Relaxed point defects in TiV2C (Cmcm)

Each is one defect in a periodic cell, named by the atoms that it adds and removes. Nearby atoms may have rearranged, and its site needn't be the most stable one. Unless it was free, the lattice is the bulk crystal's, which may come from another functional.

Ne in place of one C atom (C23NeTi24V48), relaxed in r2SCAN:
96
Lattice="0 8.7189 6.8469 -9.2043 0 -6.8469 -18.4086 -17.4377 -13.6937" pbc="T T T"
V -24.514 -14.433 -17.505
V -23.005 -16.111 -16.727
C -21.477 -15.371 -15.407
Ti -23.011 -13.525 -15.405
C -26.061 -10.965 -15.351
C -23.011 -11.007 -15.405
V -19.945 -16.098 -14.077
V -24.533 -11.751 -14.074
V -21.456 -11.73 -14.091
V -19.969 -9.961 -13.383
V -18.409 -14.406 -13.285
V -22.995 -10.059 -13.299
C -16.86 -15.189 -11.982
Ti -20.116 -12.801 -11.982
Ti -16.701 -12.801 -11.982
Ne -18.409 -11.342 -11.982
C -21.42 -10.79 -11.982
Ti -24.535 -8.281 -11.982
Ti -21.477 -8.264 -11.982
Ti -18.409 -8.156 -11.982
V -21.474 -5.686 -10.652
V -18.409 -5.661 -10.653
V -15.344 -5.686 -10.652
V -19.969 -9.961 -10.581
V -16.848 -9.961 -10.581
V -15.361 -11.73 -9.873
V -19.94 -7.384 -9.881
V -16.877 -7.384 -9.881
V -13.813 -7.392 -9.88
V -18.409 -11.721 -9.726
Ti -12.285 -9.156 -8.579
C -15.341 -6.652 -8.56
C -12.272 -6.652 -8.557
C -18.409 -6.634 -8.552
Ti -19.95 -4.801 -8.558
Ti -16.867 -4.801 -8.558
Ti -13.806 -4.806 -8.559
C -13.806 -2.288 -8.559
Ti -15.328 -9.156 -8.538
Ti -18.409 -9.147 -8.51
V -18.409 -3.002 -7.391
V -16.872 -7.379 -7.23
V -13.8 -7.392 -7.238
V -10.735 -7.384 -7.236
V -15.361 -3.011 -7.244
V -12.284 -3.032 -7.227
V -15.31 -5.714 -6.459
V -12.269 -5.686 -6.465
V -9.204 -5.661 -6.464
V -13.822 -1.341 -6.452
V -16.848 -1.242 -6.537
V -10.749 -1.323 -6.446
C -13.78 -6.446 -5.135
C -10.739 -6.386 -5.135
C -7.669 -6.386 -5.135
Ti -13.807 -3.921 -5.135
Ti -10.75 -3.902 -5.135
Ti -7.658 -3.902 -5.135
C -15.398 -2.071 -5.135
C -12.287 -2.074 -5.135
C -9.204 -2.047 -5.135
Ti -12.282 0.438 -5.135
Ti -15.34 0.455 -5.135
Ti -9.204 0.456 -5.135
V -13.822 -1.341 -3.818
V -10.749 -1.323 -3.825
V -7.66 -1.323 -3.825
V -12.303 3.005 -3.811
V -9.204 3.032 -3.832
V -9.204 -3.023 -3.058
V -12.284 -3.032 -3.044
V -6.124 -3.032 -3.044
V -10.741 1.34 -3.04
V -7.668 1.34 -3.04
C -10.757 -2.246 -1.767
C -7.652 -2.246 -1.767
Ti -9.204 -0.428 -1.761
Ti -6.124 -0.437 -1.732
Ti -3.08 -0.437 -1.691
C -9.204 2.085 -1.718
C -6.136 2.067 -1.71
Ti -10.746 3.918 -1.712
Ti -7.663 3.918 -1.712
C -10.757 6.472 -1.657
V -7.673 1.335 -0.389
V -4.608 1.327 -0.391
V -9.204 5.696 -0.365
V -6.139 3.033 0.382
V -3.099 3.005 0.388
V -7.66 7.396 0.401
C -1.549 2.249 1.712
C -4.628 2.273 1.712
Ti -4.601 4.798 1.712
C -6.121 6.645 1.712
V -4.586 7.378 3.029
V -3.048 5.708 3.821
